Relaxed surfaces of Cu2ZnSnTe3Se (Cm)

Miller indices refer to the conventional cell with roughly a = 8.6 Å, b = 8.6 Å, c = 7.4 Å, beta = 125.3°. A slab's termination, or an adsorbate's site, needn't be the most stable one. Unless it was free, the lattice is the bulk crystal's, which may come from another functional.

A (010) slab (12 Cu, 6 Se, 6 Sn, 18 Te and 6 Zn atoms), relaxed in r2SCAN+rVV10:
48
Lattice="8.4438 0 0 0.0217 11.9561 0 0 0 27.2277" pbc="T T F"
Te 6.337 10.453 7.119
Te 2.189 10.449 7.203
Cu 0.04 11.488 7.887
Cu 4.273 11.586 8.022
Sn 2.24 3.388 8.935
Zn 2.05 8.844 9.24
Te 4.159 7.172 9.286
Se 0.088 7.324 9.329
Sn 6.417 8.808 9.342
Te 0.056 1.483 9.456
Se 4.158 1.479 9.461
Zn 6.222 2.574 9.877
Cu 4.215 0.033 11.393
Te 6.313 4.686 11.399
Cu 0.054 6.081 11.363
Te 2.133 10.543 11.352
Cu 0.019 0.036 11.594
Te 2.092 4.547 11.569
Cu 4.144 6.076 11.587
Te 6.35 10.551 11.554
Se 0.079 1.337 13.614
Te 4.164 1.309 13.614
Zn 2.016 2.901 13.614
Sn 6.441 2.965 13.614
Te 8.352 7.316 13.614
Se 4.284 7.373 13.614
Sn 2.186 8.939 13.614
Zn 6.232 8.92 13.614
Cu 0.019 0.036 15.634
Cu 4.144 6.076 15.641
Te 2.092 4.547 15.659
Te 6.35 10.551 15.674
Cu 4.215 0.033 15.834
Te 6.313 4.686 15.829
Cu 0.054 6.081 15.865
Te 2.133 10.543 15.875
Zn 6.222 2.574 17.351
Te 0.056 1.483 17.772
Se 4.158 1.479 17.767
Te 4.159 7.172 17.941
Se 0.088 7.324 17.898
Sn 6.417 8.808 17.886
Zn 2.05 8.844 17.988
Sn 2.24 3.388 18.293
Cu 4.273 11.586 19.205
Cu 0.04 11.488 19.341
Te 2.189 10.449 20.025
Te 6.337 10.453 20.108

A (010) slab with Cu2Sn2Te6 beyond the crystal's formula (10 Cu, 4 Se, 6 Sn, 18 Te and 4 Zn atoms), relaxed in r2SCAN+rVV10:
42
Lattice="8.4438 0 0 0.0217 11.9561 0 0 0 27.0085" pbc="T T F"
Te 3.255 2.003 7.642
Sn 6.087 1.9 7.783
Te 2.377 4.282 9.024
Te 6.338 10.758 9.035
Te 2.295 10.476 9.099
Te 6.593 4.349 9.17
Cu 4.208 0.278 9.384
Cu 0.188 11.6 9.706
Cu 4.435 5.405 9.834
Se 0.066 7.426 11.2
Zn 1.996 8.968 11.171
Sn 6.464 9.016 11.275
Zn 6.248 3.051 11.396
Te 4.181 7.342 11.392
Se 4.354 1.412 11.52
Te 8.377 1.39 11.49
Sn 2.26 2.953 11.511
Cu 8.445 6.256 13.28
Te 6.323 4.788 13.407
Te 2.171 10.502 13.366
Cu 4.29 11.909 13.422
Te 2.101 4.788 13.601
Te 6.392 10.502 13.642
Cu 0.068 11.909 13.587
Cu 4.223 6.256 13.729
Se 0.133 1.412 15.489
Te 4.155 1.39 15.519
Sn 6.482 2.953 15.497
Zn 2.026 3.051 15.612
Te 8.403 7.342 15.617
Sn 2.242 9.016 15.734
Se 4.288 7.426 15.809
Zn 6.218 8.968 15.838
Cu 0.213 5.405 17.175
Cu 4.41 11.6 17.303
Cu 8.43 0.278 17.624
Te 2.371 4.349 17.839
Te 6.517 10.476 17.91
Te 6.599 4.282 17.985
Te 2.116 10.758 17.974
Sn 1.865 1.9 19.225
Te 7.477 2.003 19.366

A (010) slab with Cu2Te6 beyond the crystal's formula (10 Cu, 4 Se, 4 Sn, 18 Te and 4 Zn atoms), relaxed in r2SCAN+rVV10:
40
Lattice="8.4438 0 0 0.0217 11.9561 0 0 0 27.0085" pbc="T T F"
Te 4.255 2.279 7.963
Te 2.325 4.046 8.996
Te 6.218 4.031 8.981
Te 2.288 10.543 9.074
Te 6.312 10.647 9.059
Cu 4.245 0.195 9.5
Cu 0.126 11.538 9.703
Cu 4.308 5.424 9.851
Zn 1.945 8.967 11.11
Se 0.029 7.383 11.177
Sn 6.412 8.954 11.275
Te 8.3 1.354 11.447
Zn 6.148 2.986 11.397
Te 4.106 7.33 11.409
Se 4.307 1.325 11.619
Sn 2.212 2.864 11.576
Cu 8.41 6.221 13.27
Te 6.282 4.75 13.371
Te 2.102 10.435 13.358
Cu 4.211 11.831 13.509
Cu 8.433 11.831 13.5
Te 2.06 4.75 13.637
Cu 4.188 6.221 13.738
Te 6.324 10.435 13.651
Se 0.085 1.325 15.389
Sn 6.434 2.864 15.432
Te 4.078 1.354 15.562
Zn 1.926 2.986 15.612
Te 8.328 7.33 15.599
Sn 2.19 8.954 15.734
Se 4.251 7.383 15.831
Zn 6.167 8.967 15.899
Cu 0.087 5.424 17.158
Cu 4.348 11.538 17.306
Cu 0.023 0.195 17.508
Te 6.51 10.543 17.934
Te 2.091 10.647 17.949
Te 1.996 4.031 18.028
Te 6.547 4.046 18.012
Te 0.033 2.279 19.045

A (010) slab with SeSnTeZn beyond the crystal's formula (6 Cu, 4 Se, 4 Sn, 10 Te and 4 Zn atoms), relaxed in r2SCAN+rVV10:
28
Lattice="7.3123 0 0 -2.4496 6.9031 0 0 0 27.0085" pbc="T T F"
Sn 3.623 0.184 6.802
Te 1.444 4.195 7.055
Se 6.23 0.744 7.158
Zn -0.777 3.045 7.635
Te 4.773 4.366 9.124
Cu 7.295 0.037 9.165
Te 2.386 0.891 9.328
Cu 2.37 3.452 9.329
Zn 1.221 6.765 11.343
Te 6.195 0.683 11.408
Sn -1.141 3.488 11.379
Se 1.362 4.293 11.368
Te 2.34 0.914 13.384
Cu 2.394 3.471 13.374
Cu 7.275 0.019 13.634
Te 4.771 4.366 13.624
Sn 3.74 0.037 15.629
Se 6.243 0.841 15.641
Te 1.314 4.134 15.601
Zn 6.102 3.314 15.666
Cu 7.251 0 17.679
Te 4.817 4.343 17.68
Cu 2.414 3.489 17.843
Te 2.341 0.914 17.885
Zn 1.654 6.497 19.373
Se 1.349 4.195 19.851
Te 6.325 0.744 19.954
Sn -1.258 3.635 20.207

A (010) slab with Cu2Te2 beyond the crystal's formula (8 Cu, 3 Se, 3 Sn, 11 Te and 3 Zn atoms), relaxed in r2SCAN+rVV10:
28
Lattice="7.3123 0 0 -2.4496 6.9031 0 0 0 27.2277" pbc="T T F"
Te 2.517 0.875 7.007
Te 4.801 4.336 7.055
Cu -2.041 6.711 7.773
Cu 2.681 3.215 7.91
Zn 1.093 6.866 9.165
Sn -1.186 3.504 9.311
Se 1.291 4.366 9.412
Te 6.112 0.708 9.457
Te 2.317 0.933 11.359
Cu 2.361 3.491 11.381
Cu 7.26 0.03 11.631
Te 4.75 4.377 11.592
Sn 3.703 0.065 13.614
Se 6.21 0.86 13.614
Zn 6.078 3.334 13.614
Te 1.293 4.162 13.614
Cu 7.26 0.03 15.597
Te 4.75 4.377 15.636
Cu 2.361 3.491 15.847
Te 2.317 0.933 15.869
Te 6.112 0.708 17.77
Se 1.291 4.366 17.816
Sn -1.186 3.504 17.917
Zn 1.093 6.866 18.062
Cu 2.681 3.215 19.318
Cu -2.041 6.711 19.455
Te 2.517 0.875 20.221
Te 4.801 4.336 20.173

A (010) slab with Se2Sn2Te6Zn2 beyond the crystal's formula (8 Cu, 6 Se, 6 Sn, 18 Te and 6 Zn atoms), relaxed in r2SCAN+rVV10:
44
Lattice="8.4438 0 0 0.0217 11.9561 0 0 0 27.21" pbc="T T F"
Te 6.529 4.473 7.159
Te 0.532 5.502 7.595
Sn 2.43 9.308 8.916
Te 4.222 1.183 9.205
Se 4.173 7.261 9.207
Se 0.103 1.24 9.291
Sn 6.492 2.813 9.409
Te 0.12 7.461 9.584
Zn 2.058 2.508 9.832
Zn 6.098 8.397 9.854
Cu 4.317 6.088 11.294
Te 6.4 10.53 11.341
Cu 0.105 0.005 11.353
Te 2.212 4.562 11.392
Cu 4.225 0.02 11.526
Te 2.18 10.447 11.531
Te 6.37 4.548 11.571
Cu 0.075 5.94 11.654
Te 8.393 1.248 13.605
Se 4.35 1.289 13.605
Sn 2.252 2.854 13.605
Zn 6.282 2.861 13.605
Te 4.256 7.228 13.605
Se 0.162 7.318 13.605
Zn 2.138 8.857 13.605
Sn 6.501 8.89 13.605
Te 6.37 4.548 15.639
Cu 0.075 5.94 15.556
Cu 4.225 0.02 15.684
Te 2.18 10.447 15.679
Te 2.212 4.562 15.818
Cu 0.105 0.005 15.857
Cu 4.317 6.088 15.916
Te 6.4 10.53 15.869
Zn 2.058 2.508 17.378
Zn 6.098 8.397 17.356
Te 0.12 7.461 17.626
Sn 6.492 2.813 17.801
Se 0.103 1.24 17.919
Te 4.222 1.183 18.005
Se 4.173 7.261 18.003
Sn 2.43 9.308 18.294
Te 0.532 5.502 19.615
Te 6.529 4.473 20.051

A (010) slab with Se2Sn2Te6 beyond the crystal's formula (8 Cu, 6 Se, 6 Sn, 18 Te and 4 Zn atoms), relaxed in r2SCAN+rVV10:
42
Lattice="8.4438 0 0 0.0217 11.9561 0 0 0 27.21" pbc="T T F"
Te 6.861 4.476 7.161
Te 1.004 5.108 7.774
Se 4.517 6.885 9.02
Te 4.029 1.438 9.235
Se 8.436 1.363 9.4
Sn 6.377 2.903 9.436
Te 0.158 7.263 9.422
Zn 1.824 2.951 9.58
Sn 2.733 8.111 10.189
Te 6.32 10.398 11.15
Cu 4.209 6.128 11.309
Te 2.162 10.574 11.439
Cu 8.348 11.905 11.351
Cu 4.301 0.05 11.458
Te 2.088 4.598 11.57
Te 6.307 4.6 11.651
Cu 8.421 6.089 11.671
Te 8.434 1.127 13.605
Se 4.391 1.216 13.605
Sn 2.283 2.745 13.605
Zn 6.282 2.809 13.605
Te 4.155 7.4 13.605
Se 0.035 7.515 13.605
Zn 2.013 9.066 13.605
Sn 6.393 9.163 13.605
Cu 8.421 6.089 15.539
Te 2.088 4.598 15.64
Te 6.307 4.6 15.559
Cu 4.301 0.05 15.752
Te 2.162 10.574 15.771
Cu 4.209 6.128 15.901
Cu 8.348 11.905 15.859
Te 6.32 10.398 16.06
Sn 2.733 8.111 17.021
Zn 1.824 2.951 17.63
Se 8.436 1.363 17.81
Sn 6.377 2.903 17.774
Te 0.158 7.263 17.788
Te 4.029 1.438 17.975
Se 4.517 6.885 18.19
Te 1.004 5.108 19.436
Te 6.861 4.476 20.049

A (010) slab with Cu2Sn2Te6Zn2 beyond the crystal's formula (10 Cu, 4 Se, 6 Sn, 18 Te and 6 Zn atoms), relaxed in r2SCAN+rVV10:
44
Lattice="8.4438 0 0 0.0217 11.9561 0 0 0 27.0085" pbc="T T F"
Te 4.381 1.313 6.945
Sn 6.968 1.705 8.065
Zn 4.055 3.364 8.348
Te 1.844 4.523 9.108
Te 6.152 10.477 9.062
Te 1.976 10.627 9.109
Te 6.419 4.416 9.22
Cu 4.101 0.13 9.302
Cu 8.247 11.844 9.54
Cu 4.14 5.41 9.777
Zn 1.823 9.035 11.14
Te 4.029 7.385 11.347
Se 8.407 7.405 11.271
Se 4.154 1.447 11.355
Sn 2.031 3.009 11.424
Sn 6.371 8.956 11.373
Zn 6.072 3.049 11.459
Te 8.179 1.395 11.582
Cu 4.104 -0.001 13.279
Te 6.178 4.772 13.424
Cu 8.301 6.24 13.356
Te 1.998 10.554 13.352
Te 1.956 4.772 13.585
Cu 8.326 -0.001 13.73
Cu 4.079 6.24 13.653
Te 6.22 10.554 13.657
Te 3.957 1.395 15.426
Zn 1.85 3.049 15.55
Sn 6.253 3.009 15.585
Sn 2.149 8.956 15.635
Se 8.376 1.447 15.654
Se 4.185 7.405 15.737
Te 8.251 7.385 15.662
Zn 6.045 9.035 15.868
Cu 8.362 5.41 17.232
Cu 4.025 11.844 17.468
Cu 8.323 0.13 17.706
Te 2.197 4.416 17.788
Te 6.066 4.523 17.901
Te 1.93 10.477 17.946
Te 6.198 10.627 17.899
Zn 8.277 3.364 18.66
Sn 2.746 1.705 18.944
Te 0.159 1.313 20.064

A (010) slab with SeSnTe5Zn beyond the crystal's formula (4 Cu, 3 Se, 3 Sn, 11 Te and 3 Zn atoms), relaxed in r2SCAN+rVV10:
24
Lattice="7.3123 0 0 -2.4496 6.9031 0 0 0 27.21" pbc="T T F"
Te 3.073 1.308 7.011
Te 4.298 3.709 7.414
Zn 6.012 3.144 9.318
Te 1.21 4.19 9.283
Sn 3.877 0.065 9.367
Se 6.36 0.724 9.385
Cu 0.037 0.009 11.415
Te 4.762 4.364 11.37
Cu 2.298 3.581 11.518
Te 2.391 0.987 11.565
Te 6.248 0.693 13.605
Sn -1.143 3.499 13.605
Se 1.349 4.349 13.605
Zn 1.243 6.84 13.605
Te 2.391 0.987 15.645
Cu 2.298 3.581 15.692
Cu 0.037 0.009 15.795
Te 4.762 4.364 15.841
Sn 3.877 0.065 17.843
Se 6.36 0.724 17.825
Zn 6.012 3.144 17.892
Te 1.21 4.19 17.927
Te 4.298 3.709 19.796
Te 3.073 1.308 20.199

A (010) slab with Cu4Se2Sn2Te8 beyond the crystal's formula (12 Cu, 6 Se, 6 Sn, 20 Te and 4 Zn atoms), relaxed in r2SCAN+rVV10:
48
Lattice="8.4438 0 0 0.0217 11.9561 0 0 0 27.2277" pbc="T T F"
Te 2.027 10.519 7.259
Te 6.198 10.549 7.285
Te 3.286 5.166 7.722
Cu 8.333 11.538 8.124
Cu 4.031 11.561 8.286
Zn 1.698 8.887 9.218
Se 8.385 7.175 9.298
Sn 6.355 8.737 9.349
Te 8.429 1.734 9.379
Sn 2.529 2.989 9.445
Se 4.612 1.48 9.506
Te 3.835 7.172 9.586
Te 6.29 4.449 11.293
Te 2.087 10.526 11.322
Cu 4.223 11.95 11.309
Cu 8.441 0.147 11.414
Cu 8.348 5.973 11.382
Te 6.352 10.509 11.535
Te 2.036 4.519 11.72
Cu 4.228 5.871 11.783
Te 4.108 1.186 13.614
Se 8.364 1.236 13.614
Zn 1.918 2.689 13.614
Sn 6.328 2.953 13.614
Te 8.329 7.237 13.614
Se 4.297 7.403 13.614
Sn 2.127 8.935 13.614
Zn 6.282 8.918 13.614
Cu 4.228 5.871 15.445
Te 2.036 4.519 15.508
Te 6.352 10.509 15.693
Cu 8.441 0.147 15.814
Cu 8.348 5.973 15.846
Te 6.29 4.449 15.935
Te 2.087 10.526 15.906
Cu 4.223 11.95 15.919
Te 3.835 7.172 17.642
Se 4.612 1.48 17.722
Te 8.429 1.734 17.849
Sn 2.529 2.989 17.783
Se 8.385 7.175 17.93
Sn 6.355 8.737 17.878
Zn 1.698 8.887 18.01
Cu 4.031 11.561 18.942
Cu 8.333 11.538 19.103
Te 3.286 5.166 19.505
Te 6.198 10.549 19.942
Te 2.027 10.519 19.969

A (010) slab with Cu2Sn4Te6 beyond the crystal's formula (10 Cu, 4 Se, 8 Sn, 18 Te and 4 Zn atoms), relaxed in r2SCAN+rVV10:
44
Lattice="8.4438 0 0 0.0217 11.9561 0 0 0 27.0085" pbc="T T F"
Te 7.795 7.708 7.337
Sn 1.99 7.892 7.921
Sn 8.25 2.409 8.519
Te 1.99 4.376 9.028
Te 6.255 10.616 9.026
Te 6.365 4.451 9.117
Cu 0.024 6.129 9.246
Te 1.989 10.561 9.289
Cu 8.314 11.918 9.583
Cu 4.14 11.637 9.965
Te 4.127 7.268 11.176
Sn 6.37 8.934 11.249
Zn 6.248 3.153 11.337
Se 4.325 1.501 11.409
Se 0.046 7.402 11.393
Zn 2.032 8.917 11.373
Sn 2.198 3.064 11.455
Te 8.333 1.431 11.627
Cu 4.219 11.913 13.224
Te 6.243 4.801 13.393
Cu 4.126 6.245 13.523
Cu 8.348 6.245 13.485
Te 2.098 10.526 13.457
Te 2.021 4.801 13.615
Te 6.32 10.526 13.551
Cu 8.441 11.913 13.784
Te 4.111 1.431 15.381
Se 0.103 1.501 15.599
Sn 6.42 3.064 15.553
Se 4.268 7.402 15.616
Zn 6.254 8.917 15.636
Zn 2.026 3.153 15.672
Te 8.349 7.268 15.833
Sn 2.148 8.934 15.76
Cu 8.362 11.637 17.044
Cu 4.092 11.918 17.426
Te 6.211 10.561 17.72
Cu 4.246 6.129 17.762
Te 2.143 4.451 17.892
Te 6.212 4.376 17.98
Te 2.033 10.616 17.982
Sn 4.028 2.409 18.49
Sn 6.212 7.892 19.088
Te 3.573 7.708 19.672

A (010) slab with Cu4Se2Sn4Te8 beyond the crystal's formula (12 Cu, 6 Se, 8 Sn, 20 Te and 4 Zn atoms), relaxed in r2SCAN+rVV10:
50
Lattice="8.4438 0 0 0.0217 11.9561 0 0 0 31.4528" pbc="T T F"
Te 0.08 5.34 7.743
Se 8.155 1.094 9.218
Te 8.287 7.527 9.434
Sn 8.058 3.474 9.747
Sn 2.548 7.864 10.288
Te 6.117 10.376 11.193
Cu 8.084 0.019 11.319
Te 1.922 4.438 11.343
Te 1.858 10.403 11.439
Te 6.249 4.729 11.544
Cu 3.985 5.998 11.483
Cu 0.035 6.25 11.667
Cu 4.04 11.47 12.116
Se 4.14 1.377 13.544
Zn 6.128 2.913 13.483
Sn 6.268 8.949 13.513
Te 8.166 1.206 13.57
Sn 1.972 2.848 13.648
Zn 1.862 8.983 13.639
Te 3.971 7.284 13.669
Se 8.392 7.414 13.725
Cu 4.055 0.067 15.568
Te 6.143 4.531 15.588
Cu 8.262 5.929 15.602
Te 1.957 10.594 15.686
Te 6.179 10.594 15.766
Cu 8.277 0.067 15.885
Te 1.921 4.531 15.865
Cu 4.04 5.929 15.851
Se 4.17 7.414 17.728
Sn 6.194 2.848 17.805
Te 8.192 7.284 17.783
Zn 6.084 8.983 17.814
Te 3.944 1.206 17.883
Se 8.362 1.377 17.909
Sn 2.046 8.949 17.939
Zn 1.906 2.913 17.97
Cu 8.262 11.47 19.337
Cu 4.257 6.25 19.786
Te 2.027 4.729 19.909
Cu 8.207 5.998 19.97
Te 6.08 10.403 20.014
Cu 3.862 0.019 20.134
Te 6.144 4.438 20.11
Te 1.895 10.376 20.26
Sn 6.77 7.864 21.164
Sn 3.836 3.474 21.705
Te 4.065 7.527 22.019
Se 3.933 1.094 22.235
Te 4.302 5.34 23.709

A (010) slab with Sn2Te4 beyond the crystal's formula (4 Cu, 2 Se, 4 Sn, 10 Te and 2 Zn atoms), relaxed in r2SCAN+rVV10:
22
Lattice="7.3123 0 0 -2.4496 6.9031 0 0 0 27.0085" pbc="T T F"
Te 1.17 5.208 7.648
Sn 5.215 0.835 8.303
Te 2.44 0.385 9.086
Te 4.792 4.053 9.056
Cu 2.366 4.126 9.579
Te 6.095 0.343 11.211
Sn 5.982 3.168 11.343
Zn 1.064 6.487 11.392
Se 1.159 4.012 11.591
Te 2.203 0.615 13.398
Cu 2.296 3.128 13.489
Cu 4.727 6.58 13.519
Te 4.634 4.067 13.611
Se 6.04 0.561 15.418
Zn 5.945 3.036 15.616
Sn 1.101 6.619 15.665
Te 1.214 3.795 15.798
Cu -0.065 0.674 17.43
Te 4.871 3.836 17.923
Te 2.361 0.601 17.953
Sn 0.334 4.286 18.705
Te 6.051 1.757 19.36

A (021) slab (6 Cu, 3 Se, 3 Sn, 9 Te and 3 Zn atoms), relaxed in r2SCAN+rVV10 with the first 8 atoms held:
24
Lattice="7.3307 0 0 -0.0125 8.4438 0 0 0 22.285" pbc="T T F"
Cu 1.282 4.214 10.6
Sn 4.963 6.433 10.748
Zn 4.993 2.026 10.765
Cu 1.148 8.436 10.779
Te 2.441 2.1 11.431
Te 2.318 6.322 11.596
Se 6.25 0.087 11.655
Te 6.286 4.155 11.685
Sn 0.136 2.244 6.648
Cu 3.767 0.044 7.832
Cu 3.594 4.204 7.924
Zn 0.185 6.241 7.892
Te 4.928 6.31 7.864
Te 4.991 2.164 8.114
Te 1.319 0.064 8.185
Se 1.301 4.174 8.188
Cu 6.165 8.397 14.09
Sn 2.493 2.158 14.241
Cu 6.018 4.229 14.25
Zn 2.481 6.234 14.285
Te 7.294 6.306 15.014
Te 7.175 2.093 15.11
Se 3.749 4.255 15.076
Te 3.823 8.357 15.208

A (001) slab (6 Cu, 3 Se, 3 Sn, 9 Te and 3 Zn atoms), relaxed in r2SCAN+rVV10 with the first 14 atoms held:
24
Lattice="5.9855 0 0 -0.0296 5.9854 0 0 0 32.2141" pbc="T T F"
Te 0.054 0.054 11.849
Se 2.923 2.937 11.798
Cu 4.419 1.588 13.118
Cu 1.566 4.426 13.118
Te 5.917 3.082 14.542
Te 3.053 5.932 14.542
Sn 1.431 1.438 16.209
Zn 4.54 4.562 16.237
Te 3.039 3.054 17.827
Se 5.909 5.938 17.776
Cu 4.582 1.441 19.096
Cu 1.419 4.589 19.096
Te 2.947 0.097 20.52
Te 0.082 2.947 20.52
Cu 1.422 4.499 8.431
Te 3.107 0.232 8.525
Te 5.816 2.719 8.528
Zn 1.542 1.562 10.226
Sn 4.401 4.43 10.222
Sn 4.433 4.455 22.199
Zn 1.544 1.554 22.251
Se 3.117 2.801 23.728
Te 5.917 0.166 23.906
Cu 1.558 4.402 23.893

A (22-3) slab (10 Cu, 5 Se, 5 Sn, 15 Te and 5 Zn atoms), relaxed in r2SCAN+rVV10 with the first 8 atoms held:
40
Lattice="5.9855 0 0 -0.0438 16.9298 0 0 0 23.0067" pbc="T T F"
Se 5.893 3.258 11.367
Sn 4.372 9.549 11.412
Te -0.006 11.836 11.408
Zn 4.524 1.197 11.485
Cu 4.537 5.244 11.484
Te 0.037 7.316 11.539
Cu 4.359 13.819 11.593
Te 5.858 15.882 11.64
Te 0.035 11.542 7.045
Sn 4.438 5.265 7.055
Te 0.106 7.583 7.094
Te 0.265 3.124 7.187
Se -0.012 15.876 7.223
Cu 5.042 1.018 7.807
Zn 4.996 13.723 7.8
Cu 4.75 9.543 7.931
Cu 1.341 11.594 9.205
Te 3.043 1.324 9.278
Zn 1.487 7.511 9.312
Se 2.84 9.636 9.293
Sn 1.45 15.926 9.328
Cu 1.392 3.318 9.463
Te 2.964 5.322 9.485
Te 2.966 13.59 9.453
Sn 1.407 3.167 13.549
Te 2.912 5.53 13.452
Se 2.907 13.776 13.471
Te 3.024 0.881 13.643
Zn 1.42 11.824 13.647
Cu 1.498 15.683 13.605
Cu 1.243 7.488 13.81
Te 2.84 9.531 13.758
Zn 4.907 5.543 15.14
Cu 4.953 9.499 15.139
Cu 4.943 1.117 15.209
Te 0.085 15.904 15.723
Se 5.964 7.513 15.791
Te -0.009 3.297 15.92
Te 0.065 11.64 15.854
Sn 4.163 13.806 15.854

A (221) slab (10 Cu, 5 Se, 5 Sn, 15 Te and 5 Zn atoms), relaxed in r2SCAN+rVV10 with the first 8 atoms held:
40
Lattice="5.9855 0 0 0.0745 16.908 0 0 0 23.0329" pbc="T T F"
Te 3.112 9.501 11.372
Cu 4.641 15.897 11.417
Te 2.932 0.946 11.473
Sn 4.431 3.287 11.49
Se 2.952 5.446 11.547
Cu 4.448 7.333 11.526
Zn 4.599 11.668 11.602
Te 3.098 13.859 11.66
Te 2.802 5.352 7.104
Sn 4.526 7.635 7.078
Te 3.081 13.835 7.082
Te 2.966 1.172 7.157
Se 2.827 9.608 7.295
Cu 4.068 3.331 7.82
Cu 3.95 11.563 7.822
Zn 4.247 16.016 7.968
Cu 1.574 1.018 9.269
Te 0.13 3.167 9.254
Cu 1.598 9.493 9.316
Te 5.955 11.487 9.328
Sn 1.505 13.819 9.346
Zn 1.636 5.405 9.431
Te 6.017 7.498 9.526
Se 0.122 16.048 9.526
Te 0.049 7.236 13.521
Sn 1.437 9.678 13.621
Se 5.986 11.875 13.633
Te 6.003 15.866 13.569
Zn 1.554 1.015 13.732
Cu 1.761 5.312 13.681
Cu 1.493 13.812 13.665
Te 0.095 3.307 13.761
Cu 4.003 3.033 15.145
Cu 4.144 11.755 15.068
Zn 4.011 7.331 15.162
Se 2.81 1.138 15.774
Te 2.809 13.73 15.84
Te 2.939 5.182 15.915
Te 3.006 9.63 15.897
Sn 4.542 15.975 16.042

A (130) slab (8 Cu, 4 Se, 4 Sn, 12 Te and 4 Zn atoms), relaxed in r2SCAN+rVV10 with the first 13 atoms held:
32
Lattice="7.3123 0 0 -0.0183 11.1902 0 0 0 24.5191" pbc="T T F"
Cu 2.422 4.035 10.294
Te 3.784 8.625 10.587
Zn 1.259 7.864 10.899
Te 2.368 1.672 11.253
Cu 7.303 0.758 11.4
Se 1.4 5.576 11.837
Sn 6.224 4.825 12.144
Te 7.231 9.592 12.375
Cu 4.854 8.837 12.911
Te 6.234 2.238 13.204
Zn 3.709 1.476 13.516
Te 4.799 6.474 13.87
Cu 2.422 5.56 14.017
Te 2.161 0.821 7.208
Te 1.466 3.529 7.873
Cu 0.516 10.452 8.281
Te 0.392 7.956 8.429
Zn 6.515 3.007 8.918
Se 6.171 0.659 9.256
Cu 5.525 7.291 9.383
Sn 3.646 0.015 9.499
Te 4.846 4.845 9.698
Se 3.74 10.354 14.385
Sn 1.222 9.588 14.837
Te 2.409 3.197 15.058
Cu 7.264 2.329 15.614
Zn 6.533 5.854 15.692
Te 1.502 7.041 15.928
Cu 5.218 11.123 15.977
Te 0.216 0.036 16.812
Sn 4.434 2.283 16.872
Se 6.372 4.003 17.153

A (31-1) slab (8 Cu, 4 Se, 4 Sn, 12 Te and 4 Zn atoms), relaxed in r2SCAN+rVV10 with the first 12 atoms held:
32
Lattice="7.3307 0 0 -0.0426 11.2015 0 0 0 24.5671" pbc="T T F"
Cu 6.042 0.092 10.512
Se 3.801 0.94 10.753
Zn 4.963 7.253 11.23
Te 2.411 7.899 11.412
Cu 3.713 3.131 11.748
Te 1.388 4.115 12.211
Sn 2.484 10.512 12.356
Te 7.212 0.054 12.778
Cu 1.131 6.502 13.12
Se 6.22 7.35 13.361
Zn 0.094 2.461 13.838
Te 4.873 3.107 14.02
Te 2.268 9.727 7.328
Sn 4.298 7.849 7.718
Se 1.009 5.751 7.945
Cu 3.198 5.654 8.527
Te 7.212 1.538 8.674
Zn 2.197 0.446 9.004
Cu 1.362 7.921 9.011
Te 6.221 8.878 9.577
Sn 0.156 4.095 9.708
Te 4.804 4.815 10.202
Cu 6.209 9.511 14.449
Sn 5.06 5.725 14.943
Te 3.744 10.594 14.867
Cu 3.04 1.845 15.189
Te 2.409 6.381 15.379
Zn 1.973 8.895 15.713
Se 0.991 2.453 16.064
Cu 0.743 4.738 16.341
Te 7.029 9.094 16.844
Te 6.423 6.308 17.344

A (10-1) slab (6 Cu, 3 Se, 3 Sn, 9 Te and 3 Zn atoms), relaxed in r2SCAN+rVV10 with the first 8 atoms held:
24
Lattice="7.3248 0 0 0 8.4856 0 0 0 22.2219" pbc="T T F"
Sn 1.24 4.243 10.586
Zn 1.37 0 10.72
Cu 4.882 2.012 10.732
Cu 4.882 6.474 10.732
Se 3.747 0 11.415
Te 3.878 4.243 11.511
Te 7.266 2.021 11.636
Te 7.266 6.465 11.636
Sn 6.14 0 6.557
Cu 2.412 2.202 7.828
Cu 2.412 6.283 7.828
Se 1.277 4.243 7.899
Zn 6.178 4.243 7.866
Te 1.278 0 8.056
Te 4.88 2.07 8.141
Te 4.88 6.416 8.141
Sn 3.711 0 14.057
Cu 0.024 2.272 14.194
Zn 3.87 4.243 14.204
Cu 0.024 6.214 14.194
Se 6.212 4.243 14.792
Te 6.351 0 14.913
Te 2.437 2.209 15.137
Te 2.437 6.277 15.137

A (100) slab (6 Cu, 3 Se, 3 Sn, 9 Te and 3 Zn atoms), relaxed in r2SCAN+rVV10 with the first 8 atoms held:
24
Lattice="7.3123 0 0 0 8.4856 0 0 0 22.2228" pbc="T T F"
Te 7.249 2.021 10.592
Te 7.249 6.465 10.592
Se 3.849 4.243 10.652
Te 3.803 0 10.808
Cu 4.872 2.231 11.493
Sn 1.361 4.243 11.464
Cu 4.872 6.255 11.493
Zn 1.278 0 11.631
Te 2.451 2.205 7.045
Te 2.451 6.281 7.045
Se 6.324 0 7.296
Te 6.255 4.243 7.345
Sn 3.834 0 8.001
Cu 0.04 2.042 8.012
Cu 0.04 6.444 8.012
Zn 3.759 4.243 8.133
Se 1.255 0 14.083
Te 4.865 2.032 14.088
Te 4.865 6.454 14.088
Te 1.323 4.243 14.341
Cu 2.399 1.993 14.373
Zn 6.051 4.243 14.373
Cu 2.399 6.493 14.373
Sn 6.322 0 15.558

A (31-2) slab (8 Cu, 4 Se, 4 Sn, 12 Te and 4 Zn atoms), relaxed in r2SCAN+rVV10 with the first 13 atoms held:
32
Lattice="7.3307 0 0 0.03 11.2098 0 0 0 24.297" pbc="T T F"
Te 6.329 10.273 10.354
Cu 1.294 0.09 10.709
Te 7.242 6.374 10.987
Sn 2.556 7.201 11.205
Se 1.382 2.354 11.525
Cu 3.623 3.129 11.945
Te 2.483 9.732 12.352
Zn 5.035 10.321 12.673
Te 3.88 5.473 12.96
Cu 6.205 6.5 13.315
Te 4.792 1.575 13.594
Sn 0.107 2.401 13.811
Se 6.293 8.764 14.132
Te 0.251 7.219 7.138
Te 1.208 4.562 7.606
Zn 2.178 8.646 8.091
Te 2.256 0 8.323
Sn 5.056 0.667 8.289
Cu 3.404 4.933 8.688
Se 3.964 7.224 9.003
Cu 6.341 7.971 9.249
Te 4.901 3.197 9.702
Zn 0.148 3.934 9.966
Cu 1.221 9.562 14.566
Te 0.186 4.969 14.865
Zn 2.724 5.621 15.417
Te 1.373 0.722 15.577
Cu 3.391 2.249 15.577
Cu 5.48 4.866 16.195
Sn 5.268 7.6 16.313
Te 2.483 8.082 16.256
Se 3.555 4.054 17.027
